Relaxed structures from a DFT study of WB2 (P63/mmc)

They can include metastable forms and reference structures, such as a clean host or a free molecule. Learned potentials proposed many of the starting structures, and made any amorphous part.

A crystal (WB2), relaxed in rev-vdW-DF2:
{"group": "P6_3/mmc", "cell": {"a": 3.009, "c": 14.056}, "sites": [["B", "2b", 0, 0, 0.25], ["B", "2d", "1/3", "2/3", 0.75], ["B", "4f", "1/3", "2/3", 0.523], ["W", "4f", "1/3", "2/3", 0.1349]]}
